Relaxed structures: I-42m Zr3GeO8(001) on Ia-3 Lu2O3(100)

4 cells of Zr3GeO8(001) on 1 of Lu2O3(100), with [010] along [001]; the film is strained by +2.2% and +2.2% in the plane and −1.2% along its normal. The learned potential PET-MAD placed the film on the substrate, for up to three pairs of terminations. DFT then relaxed up to 6 Å on each side of the interface, with the rest of the substrate held and the rest of the film rigid, and the same atoms of each slab alone.

The interface (16 Ge, 64 Lu, 224 O and 48 Zr atoms), relaxed in r2SCAN+rVV10:
352
Lattice="10.2395 0 0 0 10.2395 0 0 0 57.6" pbc="T T F"
O 6.517 3.846 7.122
O 8.832 6.405 7.119
Lu 7.676 5.127 8.261
Lu 5.659 2.553 8.355
Lu 9.704 7.688 8.358
Lu 2.559 0.004 8.748
O 3.798 1.747 9.143
O 1.325 8.504 9.143
O 6.686 1.093 9.431
O 9.054 3.707 9.415
O 6.299 6.54 9.412
O 8.674 9.147 9.429
O 1.27 1.055 9.922
O 3.849 9.192 9.923
O 6.228 3.75 9.961
O 9.127 6.491 9.959
Lu 7.818 2.479 10.654
Lu 7.538 7.766 10.652
Lu 5.226 0.359 10.764
Lu 2.593 2.447 10.849
Lu 2.527 7.798 10.849
Lu 10.132 9.886 10.764
Lu 9.99 4.841 10.88
Lu 5.369 5.402 10.88
O 9.189 1.201 11.845
O 3.978 3.891 11.8
O 1.143 6.353 11.799
O 6.17 9.043 11.846
O 3.575 1.12 12.128
O 1.203 3.571 12.096
O 3.92 6.671 12.095
O 1.545 9.122 12.128
O 8.62 3.979 12.21
O 6.742 6.266 12.208
O 6.389 1.565 12.275
O 8.974 8.679 12.275
Lu 2.561 5.123 12.987
Lu 7.679 0.001 13.057
Lu 4.814 2.562 13.366
Lu 9.9 2.554 13.375
Lu 0.304 7.681 13.367
Lu 5.458 7.688 13.374
Lu 2.559 0 13.721
Lu 7.678 5.121 13.762
O 1.23 1.562 14.509
O 6.349 3.558 14.509
O 9.01 6.682 14.509
O 3.89 8.678 14.509
O 8.678 1.11 14.629
O 3.558 4.01 14.629
O 1.562 6.229 14.629
O 6.682 9.13 14.629
O 4.01 1.23 14.962
O 9.13 3.89 14.962
O 6.229 6.349 14.962
O 1.11 9.01 14.962
Lu 0 0.339 15.96
Lu 2.56 2.56 15.96
Lu 7.68 2.56 15.96
Lu 5.12 4.78 15.96
Lu 0 5.459 15.96
Lu 2.56 7.68 15.96
Lu 7.68 7.68 15.96
Lu 5.12 9.9 15.96
O 6.229 1.23 16.957
O 1.11 3.89 16.957
O 4.01 6.349 16.957
O 9.13 9.01 16.957
O 1.562 1.11 17.29
O 6.682 4.01 17.29
O 8.678 6.229 17.29
O 3.558 9.13 17.29
O 9.01 1.562 17.41
O 3.89 3.558 17.41
O 1.23 6.682 17.41
O 6.349 8.678 17.41
Lu 7.68 0 18.18
Lu 2.56 5.12 18.18
Lu 0.339 2.56 18.519
Lu 5.459 2.56 18.519
Lu 4.78 7.68 18.519
Lu 9.9 7.68 18.519
Lu 2.56 0 18.859
Lu 7.68 5.12 18.859
O 3.89 1.562 19.629
O 9.01 3.558 19.629
O 6.349 6.682 19.629
O 1.23 8.678 19.629
O 6.682 1.11 19.749
O 1.562 4.01 19.749
O 3.558 6.229 19.749
O 8.678 9.13 19.749
O 1.11 1.23 20.081
O 6.229 3.89 20.081
O 9.13 6.349 20.081
O 4.01 9.01 20.081
Lu 5.12 0.339 21.079
Lu 2.56 2.56 21.079
Lu 7.68 2.56 21.079
Lu 0 4.78 21.079
Lu 5.12 5.459 21.079
Lu 2.56 7.68 21.079
Lu 7.68 7.68 21.079
Lu 0 9.9 21.079
O 9.13 1.23 22.077
O 4.01 3.89 22.077
O 1.11 6.349 22.077
O 6.229 9.01 22.077
O 3.558 1.11 22.409
O 8.678 4.01 22.409
O 6.682 6.229 22.409
O 1.562 9.13 22.409
O 6.349 1.562 22.529
O 1.23 3.558 22.529
O 3.89 6.682 22.529
O 9.01 8.678 22.529
Lu 2.556 5.12 23.246
Lu 7.679 10.234 23.252
Lu 4.752 2.554 23.647
Lu 9.924 2.563 23.637
Lu 0.354 7.69 23.654
Lu 5.438 7.683 23.653
Lu 2.564 10.238 23.989
Lu 7.68 5.135 24.054
O 1.252 1.577 24.739
O 3.884 8.68 24.735
O 8.684 1.095 24.794
O 3.463 3.98 24.816
O 1.624 6.246 24.81
O 6.681 9.144 24.85
O 6.282 3.618 24.879
O 9.055 6.66 24.942
O 4.032 1.228 25.194
O 9.101 3.877 25.216
O 6.253 6.38 25.249
O 1.099 9.017 25.171
Lu 7.65 2.367 26.047
Lu 4.851 4.84 26.116
Lu 0.251 5.395 26.128
Lu 7.678 7.876 26.15
Lu 0.035 0.339 26.185
Lu 5.094 9.934 26.224
Lu 2.495 7.743 26.321
Lu 2.614 2.476 26.352
O 6.417 1.062 27.123
O 8.992 9.189 27.1
O 3.968 6.381 27.246
O 1.116 3.847 27.302
O 1.457 1.109 27.524
O 8.945 1.73 27.54
O 3.893 3.685 27.54
O 1.238 6.535 27.546
O 3.647 9.1 27.485
O 6.466 8.586 27.77
Lu 7.772 0.055 28.399
Lu 2.556 5.09 28.565
Lu 0.336 2.388 28.672
Lu 4.729 7.846 28.667
O 1.922 3.06 29.913
O 3.438 6.656 29.864
O 9.486 0.915 30.001
O 6.708 0.884 30.449
O 8.623 8.667 30.356
O 4.401 9.129 30.405
O 9.339 3.6 30.468
O 1.157 5.874 30.496
O 6.319 6.258 30.509
O 4.252 4.005 30.573
Ge 9.817 9.774 31.069
Ge 0.115 4.786 31.343
Ge 5.438 10.17 31.301
Zr 8.094 2.157 31.435
Ge 5.329 5.071 31.423
Zr 2.576 7.42 31.361
Zr 2.93 2.688 31.466
O 1.069 8.957 31.465
Zr 7.692 7.342 31.564
O 4.38 1.126 32.142
O 6.519 3.932 32.216
O 9.113 5.833 32.183
O 6.387 8.976 32.306
O 9.181 0.608 32.395
O 1.265 3.878 32.424
O 4.193 6.12 32.401
O 1.75 1.348 32.934
O 3.594 8.598 33.01
O 6.9 1.385 33.09
O 8.924 3.226 33.096
O 1.643 6.547 33.083
O 8.869 8.402 33.088
O 3.809 3.531 33.18
O 6.749 6.474 33.207
Zr 0.298 2.376 34.008
Zr 5.342 2.383 33.954
Zr 7.851 4.856 33.955
Zr 2.721 5.027 34.035
Zr 5.159 7.567 33.967
Zr 7.885 10.05 34.022
Zr 2.749 10.148 33.977
Zr 0.126 7.472 34.062
O 1.16 9.1 34.799
O 4.329 0.831 34.877
O 9.458 0.828 34.948
O 6.288 3.929 34.9
O 9.434 5.89 34.89
O 6.273 9.054 34.922
O 1.204 3.936 34.977
O 4.277 5.992 34.975
O 1.698 1.292 35.623
O 3.803 8.603 35.643
O 6.801 1.273 35.664
O 3.827 3.482 35.695
O 8.921 3.493 35.662
O 1.649 6.429 35.666
O 6.823 6.358 35.712
O 8.961 8.583 35.667
Ge 2.749 2.381 36.578
Ge 7.869 2.381 36.578
Zr 0.189 4.94 36.577
Zr 5.309 4.94 36.577
Ge 2.749 7.501 36.578
Ge 7.869 7.501 36.578
Zr 0.189 10.06 36.577
Zr 5.309 10.06 36.577
O 3.846 1.313 37.507
O 8.966 1.313 37.507
O 1.647 3.444 37.507
O 6.767 3.444 37.507
O 3.846 6.433 37.507
O 8.966 6.433 37.507
O 1.647 8.563 37.507
O 6.767 8.563 37.507
O 1.184 0.809 38.225
O 6.304 0.809 38.225
O 4.308 3.948 38.224
O 9.428 3.948 38.224
O 1.184 5.928 38.225
O 6.304 5.928 38.225
O 4.308 9.067 38.224
O 9.428 9.067 38.224
Zr 0.189 2.383 39.16
Zr 5.309 2.383 39.16
Zr 2.749 4.943 39.16
Zr 7.869 4.943 39.16
Zr 0.189 7.502 39.16
Zr 5.309 7.502 39.16
Zr 2.749 10.062 39.16
Zr 7.869 10.062 39.16
O 3.739 1.385 40.095
O 8.859 1.385 40.095
O 1.758 3.38 40.095
O 6.878 3.38 40.095
O 3.739 6.504 40.095
O 8.859 6.504 40.095
O 1.758 8.499 40.095
O 6.878 8.499 40.095
O 1.255 0.92 40.814
O 6.375 0.92 40.814
O 4.242 3.843 40.814
O 9.362 3.843 40.814
O 1.255 6.04 40.814
O 6.375 6.04 40.814
O 4.242 8.963 40.814
O 9.362 8.963 40.814
Zr 2.749 2.381 41.741
Zr 7.869 2.381 41.741
Ge 0.189 4.941 41.742
Ge 5.309 4.941 41.742
Zr 2.749 7.5 41.741
Zr 7.869 7.5 41.741
Ge 0.189 10.06 41.742
Ge 5.309 10.06 41.742
O 4.207 0.884 42.671
O 9.326 0.884 42.671
O 1.286 3.873 42.671
O 6.406 3.873 42.671
O 4.207 6.003 42.671
O 9.326 6.003 42.671
O 1.286 8.993 42.671
O 6.406 8.993 42.671
O 1.749 1.388 43.389
O 6.868 1.388 43.389
O 3.744 3.369 43.389
O 8.864 3.369 43.389
O 1.749 6.508 43.389
O 6.868 6.508 43.389
O 3.744 8.488 43.389
O 8.864 8.488 43.389
Zr 0.189 2.383 44.324
Zr 5.309 2.383 44.324
Zr 2.749 4.942 44.324
Zr 7.869 4.942 44.324
Zr 0.189 7.503 44.324
Zr 5.309 7.503 44.324
Zr 2.749 10.062 44.324
Zr 7.869 10.062 44.324
O 4.318 0.82 45.259
O 9.438 0.82 45.259
O 1.179 3.945 45.26
O 6.299 3.945 45.26
O 4.318 5.94 45.259
O 9.438 5.94 45.259
O 1.179 9.064 45.26
O 6.299 9.064 45.26
O 1.661 1.278 45.996
O 6.78 1.278 45.996
O 3.84 3.484 45.997
O 8.96 3.484 45.997
O 1.661 6.398 45.996
O 6.78 6.398 45.996
O 3.84 8.604 45.997
O 8.96 8.604 45.997
Ge 2.75 2.381 46.894
Ge 7.87 2.381 46.894
Zr 0.191 4.941 46.923
Zr 5.311 4.941 46.923
Ge 2.75 7.501 46.894
Ge 7.87 7.501 46.894
Zr 0.191 10.061 46.923
Zr 5.311 10.061 46.923
O 3.848 1.296 47.787
O 8.967 1.296 47.787
O 1.654 3.466 47.79
O 6.774 3.466 47.79
O 3.848 6.416 47.787
O 8.967 6.416 47.787
O 1.654 8.585 47.79
O 6.774 8.585 47.79
O 1.212 0.835 48.626
O 6.332 0.835 48.626
O 4.293 3.924 48.627
O 9.413 3.924 48.627
O 1.212 5.955 48.626
O 6.332 5.955 48.626
O 4.293 9.043 48.627
O 9.413 9.043 48.627
Zr 0.194 2.381 49.48
Zr 5.314 2.381 49.48
Zr 2.754 4.941 49.486
Zr 7.874 4.941 49.486
Zr 0.194 7.501 49.48
Zr 5.314 7.501 49.48
Zr 2.754 10.061 49.486
Zr 7.874 10.061 49.486
O 3.95 1.186 50.412
O 9.07 1.186 50.412
O 1.552 3.58 50.412
O 6.672 3.58 50.412
O 3.95 6.305 50.412
O 9.07 6.305 50.412
O 1.552 8.7 50.412
O 6.672 8.7 50.412

The strained slab of I-42m Zr3GeO8(001) alone (16 Ge, 128 O and 48 Zr atoms), relaxed in r2SCAN+rVV10:
192
Lattice="10.2395 0 0 0 10.2395 0 0 0 33.6" pbc="T T F"
O 1.08 0.846 6.899
O 6.2 0.845 6.9
O 3.817 3.609 6.878
O 8.937 3.609 6.878
O 1.08 5.965 6.9
O 6.2 5.965 6.899
O 3.817 8.729 6.877
O 8.937 8.729 6.878
Ge 5.013 4.788 7.539
Ge 10.133 4.787 7.539
Ge 5.013 9.907 7.54
Ge 10.133 9.907 7.54
Zr 2.473 2.248 7.804
Zr 7.592 2.248 7.803
Zr 2.473 7.368 7.804
Zr 7.593 7.368 7.803
O 3.899 0.754 8.491
O 9.018 0.753 8.49
O 0.96 3.638 8.468
O 6.08 3.639 8.467
O 3.898 5.873 8.49
O 9.018 5.873 8.49
O 0.96 8.758 8.468
O 6.08 8.759 8.468
O 1.552 1.305 9.46
O 6.672 1.305 9.46
O 3.482 3.257 9.47
O 8.602 3.257 9.47
O 1.552 6.425 9.46
O 6.672 6.424 9.46
O 3.482 8.376 9.47
O 8.602 8.377 9.47
Zr 0.064 2.454 10.291
Zr 5.184 2.454 10.291
Zr 2.707 4.98 10.333
Zr 7.827 4.98 10.332
Zr 0.064 7.574 10.291
Zr 5.184 7.574 10.291
Zr 2.708 10.1 10.333
Zr 7.827 10.1 10.332
O 4.293 0.815 11.205
O 9.412 0.815 11.205
O 1.128 3.939 11.207
O 6.248 3.939 11.207
O 4.293 5.935 11.205
O 9.412 5.935 11.205
O 1.129 9.059 11.207
O 6.248 9.059 11.207
O 1.685 1.25 12.008
O 6.805 1.25 12.008
O 3.815 3.479 11.993
O 8.935 3.479 11.993
O 1.685 6.37 12.008
O 6.805 6.371 12.008
O 3.815 8.599 11.993
O 8.935 8.598 11.993
Ge 2.739 2.378 12.896
Ge 7.859 2.378 12.896
Zr 0.18 4.938 12.895
Zr 5.3 4.938 12.895
Ge 2.739 7.498 12.896
Ge 7.859 7.498 12.896
Zr 0.18 10.058 12.895
Zr 5.3 10.058 12.895
O 3.836 1.311 13.825
O 8.956 1.311 13.825
O 1.637 3.441 13.825
O 6.757 3.441 13.825
O 3.836 6.431 13.825
O 8.956 6.431 13.825
O 1.637 8.561 13.825
O 6.757 8.561 13.825
O 1.175 0.806 14.543
O 6.295 0.806 14.543
O 4.299 3.945 14.543
O 9.419 3.945 14.543
O 1.175 5.926 14.543
O 6.295 5.926 14.543
O 4.299 9.065 14.543
O 9.419 9.065 14.543
Zr 0.18 2.38 15.478
Zr 5.299 2.38 15.478
Zr 2.739 4.94 15.478
Zr 7.859 4.94 15.478
Zr 0.18 7.5 15.478
Zr 5.299 7.5 15.478
Zr 2.739 10.06 15.478
Zr 7.859 10.06 15.478
O 3.73 1.382 16.413
O 8.85 1.382 16.413
O 1.749 3.377 16.413
O 6.869 3.377 16.413
O 3.73 6.502 16.413
O 8.85 6.502 16.413
O 1.749 8.497 16.413
O 6.869 8.497 16.413
O 1.246 0.918 17.133
O 6.365 0.918 17.133
O 4.233 3.84 17.132
O 9.352 3.84 17.132
O 1.246 6.038 17.133
O 6.365 6.038 17.133
O 4.233 8.96 17.132
O 9.352 8.96 17.132
Zr 2.74 2.378 18.059
Zr 7.859 2.378 18.059
Ge 0.179 4.938 18.06
Ge 5.299 4.938 18.06
Zr 2.74 7.498 18.059
Zr 7.859 7.498 18.059
Ge 0.179 10.058 18.06
Ge 5.299 10.058 18.06
O 4.197 0.881 18.989
O 9.317 0.881 18.989
O 1.276 3.871 18.989
O 6.396 3.871 18.989
O 4.197 6.001 18.989
O 9.317 6.001 18.989
O 1.276 8.991 18.989
O 6.396 8.991 18.989
O 1.739 1.385 19.707
O 6.859 1.385 19.707
O 3.735 3.366 19.707
O 8.854 3.366 19.707
O 1.739 6.505 19.707
O 6.859 6.505 19.707
O 3.735 8.486 19.707
O 8.854 8.486 19.707
Zr 0.179 2.381 20.642
Zr 5.299 2.381 20.642
Zr 2.74 4.94 20.642
Zr 7.859 4.94 20.642
Zr 0.179 7.5 20.642
Zr 5.299 7.5 20.642
Zr 2.74 10.06 20.642
Zr 7.859 10.06 20.642
O 4.309 0.818 21.578
O 9.428 0.818 21.578
O 1.17 3.942 21.578
O 6.29 3.942 21.578
O 4.309 5.937 21.578
O 9.428 5.937 21.578
O 1.17 9.062 21.578
O 6.29 9.062 21.578
O 1.651 1.276 22.314
O 6.771 1.276 22.314
O 3.831 3.482 22.315
O 8.95 3.482 22.315
O 1.651 6.396 22.314
O 6.771 6.396 22.314
O 3.831 8.602 22.315
O 8.95 8.602 22.315
Ge 2.74 2.378 23.212
Ge 7.86 2.378 23.212
Zr 0.181 4.938 23.242
Zr 5.301 4.938 23.242
Ge 2.74 7.498 23.212
Ge 7.86 7.498 23.212
Zr 0.181 10.058 23.242
Zr 5.301 10.058 23.242
O 3.838 1.294 24.105
O 8.958 1.294 24.105
O 1.645 3.463 24.108
O 6.765 3.463 24.108
O 3.838 6.413 24.105
O 8.958 6.413 24.105
O 1.645 8.583 24.108
O 6.765 8.583 24.108
O 1.203 0.832 24.944
O 6.322 0.832 24.944
O 4.284 3.921 24.945
O 9.403 3.921 24.945
O 1.203 5.952 24.944
O 6.322 5.952 24.944
O 4.284 9.041 24.945
O 9.403 9.041 24.945
Zr 0.185 2.379 25.798
Zr 5.304 2.379 25.798
Zr 2.745 4.939 25.804
Zr 7.864 4.939 25.804
Zr 0.185 7.499 25.798
Zr 5.304 7.499 25.798
Zr 2.745 10.059 25.804
Zr 7.864 10.059 25.804
O 3.941 1.183 26.73
O 9.06 1.183 26.73
O 1.543 3.578 26.73
O 6.662 3.578 26.73
O 3.941 6.303 26.73
O 9.06 6.303 26.73
O 1.543 8.698 26.73
O 6.662 8.698 26.73

The interface (16 Ge, 64 Lu, 224 O and 48 Zr atoms), relaxed in r2SCAN+rVV10:
352
Lattice="10.2395 0 0 0 10.2395 0 0 0 57.6" pbc="T T F"
O 6.517 3.846 7.198
O 8.832 6.405 7.195
Lu 7.676 5.127 8.337
Lu 5.659 2.553 8.431
Lu 9.704 7.688 8.433
Lu 2.559 0.004 8.823
O 3.798 1.747 9.218
O 1.325 8.504 9.218
O 6.686 1.093 9.507
O 9.054 3.707 9.491
O 6.299 6.54 9.488
O 8.674 9.147 9.505
O 1.27 1.055 9.998
O 6.228 3.75 10.036
O 9.127 6.491 10.034
O 3.849 9.192 9.998
Lu 7.818 2.479 10.73
Lu 7.538 7.766 10.728
Lu 5.226 0.359 10.839
Lu 10.132 9.886 10.839
Lu 2.593 2.447 10.924
Lu 2.527 7.798 10.925
Lu 9.99 4.841 10.956
Lu 5.369 5.402 10.956
O 9.189 1.201 11.921
O 3.978 3.891 11.875
O 1.143 6.353 11.875
O 6.17 9.043 11.921
O 3.575 1.12 12.204
O 1.203 3.571 12.171
O 3.92 6.671 12.17
O 1.545 9.122 12.204
O 8.62 3.979 12.286
O 6.742 6.266 12.284
O 6.389 1.565 12.351
O 8.974 8.679 12.351
Lu 7.679 0.001 13.133
Lu 2.561 5.123 13.062
Lu 4.814 2.562 13.442
Lu 0.304 7.681 13.442
Lu 5.458 7.688 13.449
Lu 9.9 2.554 13.45
Lu 2.559 0 13.797
Lu 7.678 5.121 13.837
O 1.23 1.562 14.585
O 6.349 3.558 14.585
O 9.01 6.682 14.585
O 3.89 8.678 14.585
O 8.678 1.11 14.705
O 3.558 4.01 14.705
O 1.562 6.229 14.705
O 6.682 9.13 14.705
O 4.01 1.23 15.037
O 9.13 3.89 15.037
O 6.229 6.349 15.037
O 1.11 9.01 15.037
Lu 0 0.339 16.035
Lu 2.56 2.56 16.035
Lu 7.68 2.56 16.035
Lu 5.12 4.78 16.035
Lu 0 5.459 16.035
Lu 2.56 7.68 16.035
Lu 7.68 7.68 16.035
Lu 5.12 9.9 16.035
O 6.229 1.23 17.033
O 1.11 3.89 17.033
O 4.01 6.349 17.033
O 9.13 9.01 17.033
O 1.562 1.11 17.365
O 6.682 4.01 17.365
O 8.678 6.229 17.365
O 3.558 9.13 17.365
O 9.01 1.562 17.485
O 3.89 3.558 17.485
O 1.23 6.682 17.485
O 6.349 8.678 17.485
Lu 7.68 0 18.255
Lu 2.56 5.12 18.255
Lu 0.339 2.56 18.595
Lu 5.459 2.56 18.595
Lu 4.78 7.68 18.595
Lu 9.9 7.68 18.595
Lu 2.56 0 18.934
Lu 7.68 5.12 18.934
O 3.89 1.562 19.704
O 9.01 3.558 19.704
O 6.349 6.682 19.704
O 1.23 8.678 19.704
O 6.682 1.11 19.825
O 1.562 4.01 19.825
O 3.558 6.229 19.825
O 8.678 9.13 19.825
O 1.11 1.23 20.157
O 6.229 3.89 20.157
O 9.13 6.349 20.157
O 4.01 9.01 20.157
Lu 5.12 0.339 21.155
Lu 2.56 2.56 21.155
Lu 7.68 2.56 21.155
Lu 0 4.78 21.155
Lu 5.12 5.459 21.155
Lu 2.56 7.68 21.155
Lu 7.68 7.68 21.155
Lu 0 9.9 21.155
O 9.13 1.23 22.153
O 4.01 3.89 22.153
O 1.11 6.349 22.153
O 6.229 9.01 22.153
O 3.558 1.11 22.485
O 8.678 4.01 22.485
O 6.682 6.229 22.485
O 1.562 9.13 22.485
O 6.349 1.562 22.605
O 1.23 3.558 22.605
O 3.89 6.682 22.605
O 9.01 8.678 22.605
Lu 7.679 0 23.348
Lu 2.56 5.12 23.316
Lu 4.765 2.543 23.726
Lu 9.921 2.558 23.723
Lu 0.354 7.696 23.726
Lu 5.438 7.681 23.723
Lu 2.56 -0.001 24.06
Lu 7.679 5.119 24.13
O 1.241 1.562 24.806
O 3.879 8.677 24.806
O 8.69 1.102 24.919
O 3.493 3.986 24.87
O 1.626 6.252 24.871
O 6.669 9.136 24.919
O 6.315 3.577 24.997
O 9.044 6.66 24.996
O 4.025 1.218 25.257
O 9.109 3.877 25.309
O 6.25 6.361 25.309
O 1.095 9.02 25.256
Lu 7.696 2.369 26.213
Lu 4.876 4.819 26.176
Lu 0.243 5.418 26.176
Lu 7.663 7.868 26.212
Lu 0.045 0.321 26.311
Lu 5.075 9.916 26.312
Lu 2.605 2.479 26.379
Lu 2.514 7.759 26.38
O 6.407 1.055 27.166
O 8.953 9.181 27.165
O 1.134 3.855 27.287
O 3.984 6.381 27.287
O 1.469 1.169 27.588
O 3.882 3.681 27.595
O 1.237 6.557 27.594
O 3.652 9.066 27.589
O 8.943 1.651 27.814
O 6.418 8.584 27.814
Lu 2.558 5.119 28.523
Lu 7.681 10.237 28.494
Lu 0.37 2.483 28.773
Lu 4.752 7.75 28.772
O 1.455 3.91 30.04
O 3.669 6.321 30.039
O 6.556 1.097 30.376
O 9.013 3.51 30.358
O 6.35 6.719 30.357
O 8.806 9.133 30.376
O 1.015 1.316 30.508
O 4.106 8.914 30.508
O 4.148 3.659 30.582
O 0.978 6.569 30.581
Zr 0.082 4.936 31.348
Zr 5.042 5.294 31.346
Zr 7.632 2.52 31.45
Zr 2.576 2.744 31.426
Zr 2.549 7.485 31.426
Zr 7.731 7.709 31.449
Zr 5.131 0.024 31.513
Zr 10.231 10.205 31.513
O 3.525 1.03 32.216
O 6.656 4.157 32.166
O 8.705 6.072 32.165
O 1.597 9.198 32.216
O 8.671 1.006 32.362
O 6.69 9.222 32.362
O 1.514 4.097 32.526
O 3.608 6.129 32.526
O 6.167 1.51 33.037
O 9.194 8.717 33.037
O 1.04 1.417 33.132
O 3.938 3.611 33.135
O 9.137 3.608 33.062
O 1.182 6.614 33.133
O 6.223 6.619 33.061
O 4.079 8.807 33.131
Zr 7.68 5.114 33.916
Zr 2.56 10.233 33.946
Ge 10.229 2.55 34.026
Ge 5.082 2.57 33.989
Ge 0.039 7.656 33.988
Ge 5.131 7.676 34.026
Zr 7.68 10.233 34.011
Zr 2.56 5.113 34.07
O 4.036 1.44 34.891
O 9.133 1.466 34.935
O 6.193 3.666 34.855
O 9.167 6.559 34.854
O 1.086 8.784 34.891
O 6.228 8.761 34.935
O 1.056 3.625 34.979
O 4.065 6.601 34.979
O 6.673 1.004 35.621
O 8.655 4.12 35.628
O 6.705 6.107 35.629
O 8.687 9.223 35.621
O 1.575 0.981 35.655
O 3.563 4.11 35.67
O 1.558 6.116 35.67
O 3.546 9.246 35.654
Zr 2.558 2.555 36.574
Zr 7.678 2.555 36.574
Zr 5.119 5.115 36.574
Zr 10.238 5.115 36.574
Zr 2.558 7.675 36.574
Zr 7.678 7.675 36.574
Zr 5.119 10.235 36.574
Zr 10.238 10.235 36.574
O 4.121 1.564 37.509
O 9.241 1.564 37.509
O 0.997 3.545 37.509
O 6.117 3.545 37.509
O 4.121 6.684 37.509
O 9.241 6.684 37.509
O 0.997 8.665 37.509
O 6.117 8.665 37.509
O 1.461 1.061 38.228
O 6.581 1.061 38.228
O 3.658 4.048 38.228
O 8.778 4.048 38.228
O 1.461 6.181 38.228
O 6.581 6.181 38.228
O 3.658 9.168 38.228
O 8.778 9.168 38.228
Zr 0.001 2.555 39.155
Zr 5.121 2.555 39.155
Ge 2.56 5.115 39.156
Ge 7.68 5.115 39.156
Zr 0.001 7.675 39.155
Zr 5.121 7.675 39.155
Ge 2.56 10.234 39.156
Ge 7.68 10.234 39.156
O 3.628 1.092 40.085
O 8.748 1.092 40.085
O 1.498 4.013 40.085
O 6.617 4.013 40.085
O 3.628 6.212 40.085
O 8.748 6.212 40.085
O 1.498 9.133 40.085
O 6.617 9.133 40.085
O 0.994 1.555 40.803
O 6.113 1.555 40.803
O 4.133 3.55 40.803
O 9.252 3.55 40.803
O 0.994 6.674 40.803
O 6.113 6.674 40.803
O 4.133 8.67 40.803
O 9.252 8.67 40.803
Zr 2.559 2.555 41.738
Zr 7.678 2.555 41.738
Zr 5.118 5.115 41.738
Zr 10.238 5.115 41.738
Zr 2.559 7.675 41.738
Zr 7.678 7.675 41.738
Zr 5.118 10.234 41.738
Zr 10.238 10.234 41.738
O 3.557 0.986 42.673
O 8.676 0.986 42.673
O 1.562 4.124 42.673
O 6.681 4.124 42.673
O 3.557 6.105 42.673
O 8.676 6.105 42.673
O 1.562 9.244 42.673
O 6.681 9.244 42.673
O 1.098 1.488 43.392
O 6.218 1.488 43.392
O 4.021 3.621 43.392
O 9.14 3.621 43.392
O 1.098 6.608 43.392
O 6.218 6.608 43.392
O 4.021 8.741 43.392
O 9.14 8.741 43.392
Ge 0.001 2.555 44.32
Ge 5.12 2.555 44.32
Zr 2.561 5.115 44.319
Zr 7.681 5.115 44.319
Ge 0.001 7.675 44.32
Ge 5.12 7.675 44.32
Zr 2.561 10.235 44.319
Zr 7.681 10.235 44.319
O 4.058 1.453 45.249
O 9.177 1.453 45.249
O 1.068 3.652 45.249
O 6.188 3.652 45.249
O 4.058 6.573 45.249
O 9.177 6.573 45.249
O 1.068 8.771 45.249
O 6.188 8.771 45.249
O 1.579 0.986 46.009
O 6.699 0.986 46.009
O 3.54 4.123 46.008
O 8.66 4.123 46.008
O 1.579 6.106 46.009
O 6.699 6.106 46.009
O 3.54 9.243 46.008
O 8.66 9.243 46.008
Zr 5.114 0.001 46.911
Zr 10.234 0.001 46.911
Zr 2.552 2.559 46.925
Zr 7.672 2.559 46.925
Zr 5.114 5.121 46.911
Zr 10.234 5.121 46.911
Zr 2.552 7.679 46.925
Zr 7.672 7.679 46.925
O 4.136 1.581 47.781
O 9.256 1.581 47.781
O 0.973 3.54 47.78
O 6.092 3.54 47.78
O 4.136 6.7 47.781
O 9.256 6.7 47.781
O 0.973 8.66 47.78
O 6.092 8.66 47.78
O 1.447 1.108 48.726
O 6.566 1.108 48.726
O 3.66 4.012 48.727
O 8.78 4.012 48.727
O 1.447 6.228 48.726
O 6.566 6.228 48.726
O 3.66 9.131 48.727
O 8.78 9.131 48.727
Zr 5.115 2.56 49.423
Zr 10.235 2.56 49.423
Zr 5.115 7.68 49.423
Zr 10.235 7.68 49.423
Ge 2.554 0 49.666
Ge 7.674 0 49.666
Ge 2.554 5.12 49.666
Ge 7.674 5.12 49.666
O 3.736 1.183 50.34
O 8.855 1.183 50.34
O 1.372 3.936 50.338
O 6.492 3.936 50.338
O 3.736 6.303 50.34
O 8.855 6.303 50.34
O 1.372 9.056 50.338
O 6.492 9.056 50.338
